Relaxed point defects in La2TiO5 (Pnma)

Each is one defect in a periodic cell, named by the atoms that it adds and removes. Nearby atoms may have rearranged, and its site needn't be the most stable one. Unless it was free, the lattice is the bulk crystal's, which may come from another functional.

One O vacancy (La24O59Ti12, charge +2), relaxed in r2SCAN:
95
Lattice="-11.0384 0 0 0 0 -11.4307 0 -11.7866 0" pbc="T T T"
O -8.602 -10.804 -11.024
O -8.563 -6.906 -11.005
O -8.563 -2.914 -11.006
La -7.022 -8.863 -10.719
La -7.033 -4.909 -10.733
La -7.021 -0.956 -10.719
O -5.596 -10.803 -10.256
O -5.638 -6.885 -10.256
O -5.638 -2.935 -10.257
O -2.509 -10.805 -10.027
Ti -2.13 -8.807 -10.013
O -2.628 -6.865 -10.038
Ti -2.114 -4.912 -9.997
O -2.628 -2.958 -10.037
Ti -2.13 -1.017 -10.012
O -0.38 -8.757 -9.606
O -0.38 -1.066 -9.605
O -0.378 -4.912 -9.515
La -10.218 -10.805 -9.128
La -9.99 -6.867 -8.97
La -9.992 -2.956 -8.97
O -8.601 -4.91 -8.762
O -8.622 -9.068 -8.581
O -8.622 -0.756 -8.583
O -3.047 -8.836 -8.359
O -3.053 -4.911 -8.353
O -3.048 -0.986 -8.359
La -4.388 -10.804 -8.191
La -4.41 -6.873 -8.204
La -4.409 -2.949 -8.203
O -5.872 -8.839 -7.665
O -5.873 -0.984 -7.666
O -5.892 -4.911 -7.624
Ti -7.579 -8.584 -7.157
Ti -7.579 -1.238 -7.158
O -8.092 -6.829 -7.113
Ti -7.606 -4.911 -7.148
O -8.091 -2.993 -7.111
O -0.012 -10.806 -6.892
O -0.049 -6.872 -6.881
O -0.051 -2.948 -6.881
La -1.502 -8.829 -6.398
La -1.504 -4.911 -6.411
La -1.505 -0.994 -6.399
O -2.972 -10.804 -6.107
O -2.989 -6.878 -6.112
O -2.989 -2.944 -6.112
O -8.056 -9.071 -5.468
O -8.056 -0.75 -5.47
O -8.039 -4.911 -5.32
La -9.595 -6.856 -4.957
La -9.597 -2.961 -4.956
La -9.703 -10.803 -4.832
O -10.974 -8.795 -4.527
O -10.936 -4.91 -4.541
O -10.975 -1.024 -4.528
Ti -3.375 -10.804 -4.252
O -2.896 -8.838 -4.293
Ti -3.391 -6.871 -4.261
O -2.89 -4.911 -4.306
Ti -3.39 -2.951 -4.261
O -2.896 -0.984 -4.292
O -5.116 -6.878 -3.778
O -5.115 -2.944 -3.778
O -5.092 -10.804 -3.743
La -6.59 -4.911 -3.252
La -6.565 -8.856 -3.237
La -6.563 -0.966 -3.237
O -7.921 -10.805 -3.08
O -7.95 -6.9 -3.107
O -7.95 -2.921 -3.108
O -2.413 -10.804 -2.618
O -2.438 -6.868 -2.619
O -2.436 -2.956 -2.619
La -1.1 -8.821 -2.439
La -1.084 -4.914 -2.443
La -1.1 -1.001 -2.438
O -10.585 -10.805 -2.109
O -10.607 -6.878 -1.983
O -10.607 -2.946 -1.984
Ti -8.904 -10.804 -1.467
Ti -8.902 -6.888 -1.452
Ti -8.902 -2.933 -1.453
O -8.408 -8.848 -1.405
O -8.408 -4.91 -1.405
O -8.407 -0.974 -1.406
O -5.471 -8.848 -1.158
O -5.453 -4.909 -1.166
O -5.47 -0.973 -1.158
La -4.035 -10.804 -0.706
La -4.061 -6.864 -0.706
La -4.058 -2.958 -0.706
O -2.559 -8.832 -0.409
O -2.522 -4.912 -0.403
O -2.559 -0.99 -0.409

One La vacancy (La23O60Ti12, charge -3), relaxed in r2SCAN:
95
Lattice="-11.0384 0 0 0 0 -11.4307 0 -11.7866 0" pbc="T T T"
O -8.459 -10.804 -11.003
O -8.466 -6.876 -10.995
O -8.466 -2.946 -10.995
La -7.003 -8.837 -10.685
La -6.989 -4.911 -10.708
La -7.004 -0.983 -10.686
O -5.573 -10.804 -10.278
O -5.571 -6.868 -10.28
O -5.572 -2.953 -10.28
O -2.627 -10.804 -10.057
O -2.615 -6.872 -10.054
O -2.615 -2.948 -10.054
Ti -2.12 -8.849 -10.023
Ti -2.113 -4.911 -10.028
Ti -2.12 -0.975 -10.023
O -0.374 -8.834 -9.684
O -0.374 -0.992 -9.684
O -0.38 -4.911 -9.631
La -9.973 -6.877 -8.989
La -9.971 -2.948 -8.988
La -10.013 -10.805 -8.947
O -8.633 -4.913 -8.88
O -8.666 -8.856 -8.766
O -8.665 -0.968 -8.762
O -3.04 -8.843 -8.357
O -3.029 -4.91 -8.354
O -3.039 -0.978 -8.357
La -4.424 -10.804 -8.205
La -4.398 -6.872 -8.214
La -4.399 -2.947 -8.214
O -5.892 -8.784 -7.818
O -5.925 -4.91 -7.766
O -5.89 -1.034 -7.816
O -7.807 -10.802 -7.237
Ti -7.582 -8.91 -7.177
O -8.195 -6.819 -7.207
Ti -7.65 -4.91 -7.225
O -8.196 -3.009 -7.206
Ti -7.58 -0.901 -7.175
O -0.319 -10.805 -7.11
O -0.133 -6.858 -6.959
O -0.134 -2.965 -6.958
La -1.504 -4.914 -6.371
La -1.467 -0.958 -6.351
La -1.466 -8.864 -6.349
O -3.089 -10.803 -6.074
O -3.061 -6.874 -6.095
O -3.06 -2.948 -6.095
O -7.777 -8.697 -5.374
O -7.777 -1.128 -5.374
O -7.935 -4.914 -5.346
La -9.498 -6.907 -5.099
La -9.495 -2.915 -5.099
O -10.889 -4.91 -4.557
O -0.094 -8.474 -4.486
O -0.095 -1.352 -4.485
O -2.99 -8.842 -4.269
O -2.859 -4.91 -4.288
O -2.989 -0.981 -4.27
Ti -3.425 -10.806 -4.22
Ti -3.4 -6.903 -4.233
Ti -3.399 -2.92 -4.233
O -5.12 -10.805 -3.651
O -5.107 -6.851 -3.686
O -5.107 -2.972 -3.687
La -6.68 -8.858 -3.247
La -6.649 -4.911 -3.223
La -6.68 -0.964 -3.248
O -8.031 -6.866 -3.07
O -8.031 -2.957 -3.071
O -7.854 -10.804 -2.889
O -2.377 -10.804 -2.647
O -2.414 -6.878 -2.614
O -2.413 -2.941 -2.614
La -1.054 -4.91 -2.495
La -0.997 -8.835 -2.441
La -0.995 -0.982 -2.441
O -10.703 -10.8 -1.707
O -10.691 -6.825 -1.711
O -10.692 -2.99 -1.711
Ti -8.936 -10.794 -1.398
O -8.512 -8.806 -1.359
Ti -8.936 -6.866 -1.394
O -8.404 -4.912 -1.362
Ti -8.937 -2.942 -1.394
O -8.511 -1.017 -1.359
O -5.442 -4.91 -1.17
O -5.473 -8.827 -1.138
O -5.474 -0.995 -1.139
La -4.055 -10.805 -0.745
La -4.042 -6.88 -0.738
La -4.042 -2.941 -0.738
O -2.571 -8.844 -0.422
O -2.536 -4.91 -0.432
O -2.569 -0.978 -0.423

One La vacancy (La23O60Ti12, charge -2, atomic moments summing to 0.9 μB), loosely relaxed in r2SCAN:
95
Lattice="-11.0384 0 0 0 0 -11.4307 0 -11.7866 0" pbc="T T T"
O -8.455 -10.812 -10.997
O -8.485 -6.853 -10.958
O -8.495 -2.95 -10.98
La -7.007 -8.838 -10.671
La -6.993 -4.899 -10.692
La -6.998 -0.982 -10.676
O -5.566 -10.789 -10.302
O -5.582 -6.859 -10.279
O -5.568 -2.972 -10.277
O -2.614 -10.793 -10.068
O -2.616 -6.867 -10.059
O -2.583 -2.945 -10.058
Ti -2.113 -8.833 -10.035
Ti -2.114 -4.918 -10.042
Ti -2.14 -0.952 -10.048
O -0.378 -0.958 -9.765
O -0.359 -8.794 -9.71
O -0.362 -4.93 -9.693
La -10.114 -2.918 -9.097
La -10.053 -10.788 -8.987
La -9.971 -6.858 -8.978
O -8.68 -8.861 -8.73
O -8.638 -4.772 -8.734
O -8.705 -0.997 -8.748
O -3.016 -8.838 -8.365
O -3.01 -4.906 -8.36
O -3.035 -0.978 -8.368
La -4.41 -10.792 -8.226
La -4.385 -6.878 -8.209
La -4.39 -2.947 -8.214
O -5.898 -1.003 -7.97
O -5.884 -8.787 -7.831
O -5.875 -4.947 -7.717
Ti -7.554 -0.86 -7.255
O -7.777 -10.808 -7.2
O -0.352 -10.806 -7.156
Ti -7.563 -8.892 -7.173
O -8.121 -6.832 -7.222
Ti -7.589 -5.002 -7.17
O -8.012 -2.944 -7.135
O -0.11 -6.857 -6.952
O -0.098 -2.964 -6.981
La -1.528 -4.924 -6.362
La -1.495 -0.949 -6.353
La -1.487 -8.863 -6.348
O -3.099 -10.807 -6.073
O -3.051 -6.874 -6.086
O -3.058 -2.948 -6.089
O -7.69 -1.331 -5.454
O -7.761 -8.668 -5.378
O -7.95 -4.907 -5.341
La -9.513 -6.926 -5.07
La -9.568 -2.943 -5.051
O -10.902 -4.922 -4.557
O -0.106 -8.455 -4.482
O -0.107 -1.366 -4.489
O -3.007 -8.846 -4.272
O -2.87 -4.912 -4.28
O -2.998 -0.983 -4.271
Ti -3.432 -10.806 -4.215
Ti -3.403 -6.91 -4.223
Ti -3.403 -2.921 -4.221
O -5.106 -6.854 -3.661
O -5.103 -2.973 -3.651
O -5.118 -10.811 -3.609
La -6.687 -8.855 -3.24
La -6.644 -4.916 -3.212
La -6.674 -0.977 -3.218
O -8.04 -6.863 -3.059
O -8.039 -2.961 -3.072
O -7.869 -10.815 -2.908
O -2.373 -10.804 -2.655
O -2.415 -6.885 -2.611
O -2.409 -2.943 -2.612
La -1.066 -4.919 -2.473
La -1.001 -8.836 -2.426
La -1.009 -0.984 -2.429
O -10.698 -10.809 -1.694
O -10.685 -6.826 -1.709
O -10.689 -2.994 -1.719
Ti -8.933 -10.8 -1.394
Ti -8.938 -6.867 -1.377
Ti -8.938 -2.951 -1.391
O -8.495 -1.023 -1.356
O -8.504 -8.804 -1.345
O -8.398 -4.911 -1.347
O -5.466 -4.913 -1.151
O -5.493 -8.815 -1.137
O -5.495 -1.008 -1.141
La -4.074 -10.789 -0.772
La -4.056 -6.881 -0.746
La -4.049 -2.952 -0.748
O -2.58 -8.84 -0.429
O -2.557 -4.911 -0.436
O -2.607 -0.972 -0.436

One Ti vacancy (La24O60Ti11, charge -4), loosely relaxed in r2SCAN:
95
Lattice="-11.0384 0 0 0 0 -11.4307 0 -11.7866 0" pbc="T T T"
O -8.611 -6.792 -10.977
O -8.611 -3.029 -10.976
La -7.147 -8.916 -10.801
La -7.147 -0.906 -10.799
O -8.457 -10.804 -10.704
La -7.013 -4.91 -10.718
O -5.611 -6.871 -10.256
O -5.611 -2.951 -10.255
O -5.572 -10.804 -10.232
O -2.584 -10.805 -9.996
Ti -2.121 -8.851 -9.968
O -2.626 -6.873 -10.014
Ti -2.136 -4.912 -9.986
O -2.626 -2.95 -10.014
Ti -2.12 -0.973 -9.968
O -0.409 -8.833 -9.463
O -0.413 -4.911 -9.529
O -0.408 -0.99 -9.463
La -9.909 -10.805 -8.951
La -9.955 -6.86 -8.962
La -9.955 -2.963 -8.961
O -8.607 -4.911 -8.789
O -8.632 -8.796 -8.731
O -8.633 -1.027 -8.731
O -3.119 -8.844 -8.354
O -3.109 -4.911 -8.35
O -3.119 -0.979 -8.354
La -4.496 -10.805 -8.156
La -4.472 -6.888 -8.195
La -4.473 -2.935 -8.195
O -5.898 -4.912 -7.651
O -5.892 -8.819 -7.536
O -5.891 -1.004 -7.536
O -8.011 -10.805 -7.152
Ti -7.629 -4.912 -7.163
Ti -7.644 -8.868 -7.125
O -8.124 -6.845 -7.12
O -8.124 -2.978 -7.12
Ti -7.644 -0.955 -7.125
O -0.13 -6.829 -6.925
O -0.13 -2.994 -6.924
O -0.113 -10.805 -6.821
La -1.482 -8.853 -6.424
La -1.537 -4.911 -6.409
La -1.482 -0.972 -6.425
O -3.023 -10.805 -6.132
O -3.038 -6.883 -6.125
O -3.039 -2.941 -6.125
O -8.102 -8.819 -5.326
O -7.984 -4.911 -5.33
O -8.102 -1.005 -5.326
La -9.539 -6.85 -5.038
La -9.538 -2.972 -5.037
La -9.622 -10.805 -4.718
O -10.991 -8.679 -4.611
O -10.979 -4.911 -4.562
O -10.992 -1.145 -4.611
Ti -3.397 -10.804 -4.255
O -2.869 -8.849 -4.322
Ti -3.389 -6.907 -4.259
O -2.908 -4.911 -4.315
Ti -3.389 -2.915 -4.259
O -2.869 -0.973 -4.322
O -5.102 -10.804 -3.81
O -5.104 -6.898 -3.788
O -5.104 -2.922 -3.787
O -7.815 -10.803 -3.291
La -6.566 -4.91 -3.263
La -6.693 -8.884 -3.202
O -7.989 -6.783 -3.188
O -7.988 -3.038 -3.187
La -6.692 -0.936 -3.2
O -10.817 -10.805 -2.665
O -2.535 -10.805 -2.582
O -2.449 -6.877 -2.624
O -2.449 -2.945 -2.624
La -0.989 -8.902 -2.487
La -1.088 -4.911 -2.484
La -0.989 -0.921 -2.486
O -10.629 -6.841 -1.94
O -10.629 -2.982 -1.94
Ti -8.878 -6.832 -1.458
Ti -8.878 -2.989 -1.457
O -8.239 -8.553 -1.403
O -8.234 -4.911 -1.391
O -8.239 -1.267 -1.401
O -5.37 -8.86 -1.151
O -5.365 -4.912 -1.167
O -5.37 -0.961 -1.15
La -4.03 -10.804 -0.682
La -4.028 -6.905 -0.699
La -4.029 -2.918 -0.699
O -2.453 -8.841 -0.376
O -2.493 -4.911 -0.397
O -2.453 -0.982 -0.376

One Ti vacancy (La24O60Ti11, charge -3, atomic moments summing to 0.9 μB), loosely relaxed in r2SCAN:
95
Lattice="-11.0384 0 0 0 0 -11.4307 0 -11.7866 0" pbc="T T T"
O -8.613 -6.796 -10.982
O -8.614 -3.024 -10.983
La -7.135 -8.916 -10.793
La -7.135 -0.906 -10.795
O -8.448 -10.804 -10.706
La -7.01 -4.909 -10.717
O -5.558 -10.805 -10.259
O -5.609 -6.869 -10.261
O -5.608 -2.952 -10.262
O -2.586 -10.805 -10.013
Ti -2.12 -8.848 -9.976
O -2.627 -6.874 -10.018
Ti -2.135 -4.911 -9.982
O -2.626 -2.948 -10.019
Ti -2.12 -0.974 -9.977
O -0.414 -8.83 -9.457
O -0.415 -4.911 -9.511
O -0.413 -0.992 -9.458
La -9.914 -10.804 -8.972
La -9.959 -6.861 -8.954
La -9.958 -2.962 -8.954
O -8.604 -4.911 -8.776
O -8.631 -8.796 -8.729
O -8.631 -1.026 -8.729
O -3.124 -8.845 -8.363
O -3.113 -4.912 -8.351
O -3.123 -0.978 -8.364
La -4.498 -10.805 -8.178
La -4.48 -6.885 -8.198
La -4.478 -2.938 -8.201
O -5.903 -8.83 -7.553
O -5.905 -4.911 -7.64
O -5.902 -0.993 -7.553
Ti -7.634 -4.911 -7.15
O -8.055 -10.805 -7.141
Ti -7.646 -8.869 -7.122
O -8.125 -6.858 -7.095
O -8.125 -2.966 -7.096
Ti -7.646 -0.954 -7.122
O -0.133 -6.836 -6.913
O -0.132 -2.985 -6.914
O -0.133 -10.805 -6.823
La -1.512 -8.841 -6.435
La -1.536 -4.91 -6.411
La -1.513 -0.984 -6.435
O -3.051 -10.805 -6.12
O -3.047 -6.879 -6.117
O -3.048 -2.943 -6.117
O -8.08 -8.855 -5.297
O -8.003 -4.911 -5.319
O -8.08 -0.969 -5.298
La -9.543 -6.856 -5.03
La -9.544 -2.967 -5.031
La -9.659 -10.805 -4.83
O -11.004 -8.709 -4.627
O -10.976 -4.912 -4.562
O -11.003 -1.114 -4.627
Ti -3.421 -10.805 -4.26
O -2.896 -8.851 -4.316
Ti -3.391 -6.905 -4.255
O -2.92 -4.911 -4.303
Ti -3.391 -2.918 -4.255
O -2.896 -0.972 -4.315
O -5.146 -10.805 -3.791
O -5.108 -6.905 -3.769
O -5.108 -2.917 -3.769
La -6.555 -4.911 -3.265
La -6.665 -8.822 -3.181
O -7.971 -6.785 -3.185
O -7.971 -3.037 -3.186
La -6.665 -1 -3.182
O -7.961 -10.805 -3.14
O -10.671 -10.805 -2.644
O -2.472 -10.805 -2.618
O -2.425 -6.887 -2.63
O -2.425 -2.936 -2.631
La -0.983 -8.886 -2.499
La -1.078 -4.912 -2.482
La -0.983 -0.937 -2.499
O -10.617 -6.854 -1.962
O -10.617 -2.969 -1.963
Ti -8.872 -6.83 -1.455
Ti -8.872 -2.992 -1.456
O -8.215 -8.554 -1.412
O -8.239 -4.911 -1.396
O -8.216 -1.267 -1.413
O -5.362 -8.851 -1.169
O -5.364 -4.912 -1.169
O -5.362 -0.97 -1.17
La -4.017 -10.803 -0.699
La -4.018 -6.893 -0.694
La -4.019 -2.93 -0.695
O -2.442 -8.841 -0.393
O -2.482 -4.911 -0.399
O -2.442 -0.981 -0.393

One interstitial O atom (La24O61Ti12, charge -2), loosely relaxed in r2SCAN:
97
Lattice="-11.0384 0 0 0 0 -11.4307 0 -11.7866 0" pbc="T T T"
O -8.653 -6.876 -11.054
O -8.545 -10.828 -11.045
O -8.545 -2.928 -11.046
La -7.085 -8.808 -10.768
La -7.083 -4.946 -10.768
La -6.85 -0.983 -10.664
O -5.717 -10.585 -10.26
O -5.646 -6.877 -10.256
O -5.72 -3.167 -10.256
O -4.278 -0.982 -10.196
O -2.52 -10.748 -9.981
Ti -2.124 -8.826 -9.956
O -2.669 -6.876 -10.004
Ti -2.124 -4.933 -9.955
O -2.519 -3.005 -9.979
Ti -2.256 -0.989 -9.957
O -0.399 -8.802 -9.466
O -0.399 -4.954 -9.464
O -0.466 -0.984 -9.378
La -10.016 -10.837 -8.99
La -10.015 -2.917 -8.99
La -9.959 -6.879 -8.924
O -8.622 -8.857 -8.797
O -8.622 -4.898 -8.797
O -8.601 -0.984 -8.821
La -4.411 -10.895 -8.287
O -3.116 -8.836 -8.336
O -3.117 -4.915 -8.336
La -4.414 -2.858 -8.285
La -4.488 -6.876 -8.17
O -2.935 -0.984 -8.113
O -5.947 -0.982 -7.657
O -5.923 -8.859 -7.603
O -5.924 -4.891 -7.601
Ti -7.647 -8.855 -7.168
Ti -7.648 -4.889 -7.167
Ti -7.667 -0.979 -7.173
O -8.164 -10.819 -7.124
O -8.138 -6.878 -7.128
O -8.164 -2.936 -7.124
O -0.068 -10.765 -6.871
O -0.102 -6.876 -6.854
O -0.068 -2.989 -6.87
La -1.526 -8.844 -6.411
La -1.526 -4.909 -6.411
La -1.443 -0.983 -6.387
O -2.984 -10.787 -6.089
O -3.03 -6.877 -6.108
O -2.984 -2.966 -6.088
O -8.048 -8.843 -5.318
O -8.049 -4.912 -5.318
O -8.046 -0.984 -5.325
La -9.537 -10.796 -5.01
La -9.546 -6.878 -5.012
La -9.537 -2.956 -5.007
O -10.971 -8.841 -4.536
O -10.97 -4.913 -4.537
O -10.89 -0.983 -4.525
Ti -3.41 -10.815 -4.27
O -2.903 -8.829 -4.287
Ti -3.401 -6.877 -4.258
O -2.904 -4.925 -4.287
Ti -3.409 -2.94 -4.269
O -2.917 -0.984 -4.294
O -5.156 -10.804 -3.893
O -5.155 -2.951 -3.889
O -5.127 -6.877 -3.805
La -6.595 -0.984 -3.299
La -6.582 -8.845 -3.248
La -6.581 -4.91 -3.248
O -7.943 -10.803 -3.089
O -7.945 -6.877 -3.101
O -7.941 -2.952 -3.089
O -2.474 -10.808 -2.612
O -2.448 -6.876 -2.608
O -2.476 -2.946 -2.61
La -1.109 -8.858 -2.457
La -1.108 -4.895 -2.458
La -1.066 -0.984 -2.469
O -10.658 -6.877 -1.993
O -10.64 -10.802 -1.933
O -10.641 -2.953 -1.934
Ti -8.915 -10.838 -1.451
Ti -8.944 -6.877 -1.483
Ti -8.915 -2.915 -1.452
O -8.44 -8.836 -1.437
O -8.439 -4.918 -1.437
O -8.433 -0.984 -1.437
O -5.462 -0.983 -1.27
O -5.425 -8.839 -1.197
O -5.424 -4.916 -1.196
La -4.041 -6.878 -0.681
La -4.003 -10.89 -0.576
La -4.007 -2.865 -0.571
O -2.51 -8.839 -0.377
O -2.51 -4.913 -0.376
O -2.287 -0.984 -0.436

One interstitial O atom (La24O61Ti12, charge -1, atomic moments summing to 0.9 μB), loosely relaxed in r2SCAN:
97
Lattice="-11.0384 0 0 0 0 -11.4307 0 -11.7866 0" pbc="T T T"
O -8.521 -10.823 -11.051
O -8.543 -2.948 -11.053
O -8.604 -6.891 -11.049
La -7.075 -8.809 -10.769
La -7.06 -4.942 -10.756
La -6.956 -1.013 -10.73
O -5.664 -10.638 -10.265
O -5.634 -6.884 -10.263
O -5.685 -3.119 -10.262
O -4.557 -0.727 -10.123
O -2.504 -10.767 -9.979
Ti -2.117 -8.829 -9.957
O -2.641 -6.854 -10.002
Ti -2.148 -4.907 -9.96
O -2.671 -2.934 -10.003
Ti -2.18 -0.95 -9.95
O -0.394 -8.807 -9.466
O -0.427 -4.9 -9.464
O -0.427 -0.998 -9.496
La -9.982 -10.823 -8.979
La -9.972 -2.931 -8.97
La -9.973 -6.87 -8.939
O -8.622 -8.85 -8.805
O -8.621 -4.905 -8.801
O -8.579 -0.985 -8.816
O -3.108 -8.84 -8.341
O -3.124 -4.898 -8.334
La -4.407 -10.88 -8.188
La -4.477 -6.882 -8.177
La -4.447 -2.886 -8.225
O -2.932 -0.999 -8.178
O -5.924 -8.866 -7.628
O -5.923 -4.903 -7.62
O -5.908 -0.985 -7.493
Ti -7.646 -8.859 -7.172
Ti -7.645 -4.907 -7.167
O -8.159 -10.815 -7.125
O -8.142 -6.881 -7.135
O -8.152 -2.947 -7.122
Ti -7.655 -0.987 -7.147
O -0.074 -10.793 -6.885
O -0.1 -6.876 -6.869
O -0.072 -2.969 -6.874
La -1.51 -8.846 -6.413
La -1.519 -4.911 -6.416
La -1.462 -0.993 -6.367
O -2.988 -10.798 -6.091
O -3.024 -6.882 -6.111
O -2.997 -2.966 -6.089
O -8.035 -8.845 -5.323
O -8.04 -4.92 -5.32
O -8.078 -0.988 -5.318
La -9.546 -10.797 -5.011
La -9.541 -6.884 -5.02
La -9.545 -2.966 -5.005
O -10.964 -8.841 -4.542
O -10.967 -4.923 -4.544
O -10.917 -0.987 -4.513
Ti -3.399 -10.817 -4.26
O -2.889 -8.838 -4.293
Ti -3.396 -6.885 -4.258
O -2.897 -4.931 -4.291
Ti -3.402 -2.953 -4.263
O -2.913 -0.987 -4.286
O -5.134 -10.801 -3.849
O -5.119 -6.886 -3.79
O -5.138 -2.967 -3.847
La -6.581 -4.918 -3.254
La -6.585 -0.99 -3.309
La -6.582 -8.851 -3.248
O -7.943 -10.809 -3.094
O -7.945 -6.884 -3.102
O -7.94 -2.961 -3.093
O -2.447 -10.809 -2.613
O -2.44 -6.882 -2.61
O -2.454 -2.952 -2.614
La -1.092 -8.851 -2.459
La -1.097 -4.909 -2.464
La -1.065 -0.989 -2.447
O -10.648 -6.878 -1.98
O -10.638 -2.962 -1.952
O -10.635 -10.801 -1.936
Ti -8.91 -10.83 -1.46
Ti -8.932 -6.873 -1.482
Ti -8.916 -2.934 -1.465
O -8.428 -8.842 -1.433
O -8.434 -4.929 -1.432
O -8.438 -0.993 -1.44
O -5.458 -0.994 -1.284
O -5.43 -8.845 -1.182
O -5.424 -4.924 -1.19
La -4.027 -6.886 -0.687
La -3.995 -10.86 -0.643
La -4.027 -2.907 -0.643
O -2.509 -8.84 -0.373
O -2.516 -4.896 -0.38
O -2.4 -0.98 -0.418

One interstitial La atom (La25O60Ti12, charge +3), loosely relaxed in r2SCAN:
97
Lattice="-11.0384 0 0 0 0 -11.4307 0 -11.7866 0" pbc="T T T"
O -8.774 -10.947 -11.053
O -8.776 -2.806 -11.052
O -8.523 -6.876 -11.034
La -6.982 -8.8 -10.682
La -6.984 -4.952 -10.682
La -6.908 -0.982 -10.657
O -5.665 -10.779 -10.286
O -5.599 -6.876 -10.271
O -5.664 -2.973 -10.285
O -2.716 -10.864 -10.019
Ti -2.12 -8.823 -9.951
O -2.573 -6.876 -10.01
Ti -2.12 -4.923 -9.951
O -2.715 -2.892 -10.018
Ti -2.195 -0.981 -9.899
O -0.411 -8.859 -9.432
O -0.411 -4.892 -9.432
O -0.448 -0.982 -9.383
La -9.978 -6.877 -8.952
La -9.919 -10.705 -8.777
O -8.565 -8.807 -8.786
O -8.565 -4.946 -8.786
La -9.918 -3.048 -8.776
O -8.684 -0.983 -8.79
O -3.09 -8.851 -8.349
O -3.09 -4.902 -8.348
O -3.151 -0.984 -8.273
La -4.483 -10.792 -8.153
La -4.424 -6.876 -8.151
La -4.482 -2.962 -8.153
O -5.986 -0.984 -7.813
O -5.9 -8.811 -7.641
O -5.9 -4.942 -7.641
Ti -7.656 -0.983 -7.185
O -8.128 -10.787 -7.11
Ti -7.61 -8.789 -7.132
O -8.113 -6.876 -7.094
Ti -7.609 -4.963 -7.132
O -8.127 -2.966 -7.109
O -0.056 -6.876 -6.857
O -0.086 -10.782 -6.825
O -0.086 -2.971 -6.825
La -1.495 -0.983 -6.466
La -1.485 -8.827 -6.401
La -1.485 -4.925 -6.401
O -3.008 -10.776 -6.144
O -2.994 -6.876 -6.112
O -3.007 -2.976 -6.144
O -7.994 -8.828 -5.293
O -7.992 -4.924 -5.293
O -7.965 -0.984 -5.323
La -9.5 -10.808 -5.012
La -9.534 -6.876 -4.974
La -9.5 -2.945 -5.012
O -10.919 -0.983 -4.627
O -10.928 -8.862 -4.495
O -10.929 -4.89 -4.496
O -2.947 -0.983 -4.392
Ti -3.421 -10.747 -4.321
O -2.909 -8.828 -4.307
Ti -3.372 -6.877 -4.267
O -2.909 -4.925 -4.307
Ti -3.422 -3.006 -4.321
O -5.14 -10.787 -3.855
O -5.14 -2.967 -3.854
O -5.094 -6.877 -3.78
La -6.516 -8.82 -3.295
La -6.515 -4.934 -3.294
La -6.529 -0.985 -3.259
O -7.884 -10.793 -3.107
O -7.885 -2.962 -3.107
O -7.915 -6.876 -3.044
La -1.241 -0.983 -2.773
O -2.469 -10.793 -2.668
O -2.468 -2.958 -2.669
O -2.397 -6.876 -2.628
La -1.068 -8.836 -2.461
La -1.068 -4.916 -2.461
O -10.61 -6.876 -1.942
O -10.581 -10.953 -1.84
O -10.581 -2.799 -1.842
Ti -8.82 -10.666 -1.511
Ti -8.821 -3.084 -1.511
O -8.403 -8.841 -1.381
Ti -8.899 -6.874 -1.443
O -8.401 -4.91 -1.381
O -8.363 -0.986 -1.394
O -5.398 -8.855 -1.154
O -5.398 -4.897 -1.153
O -5.306 -0.984 -1.124
La -4.002 -10.758 -0.708
La -3.984 -6.875 -0.702
La -4 -2.996 -0.708
O -2.476 -8.855 -0.374
O -2.474 -4.897 -0.374
O -1.918 -0.985 -0.352
La -10.452 -0.984 -0.096
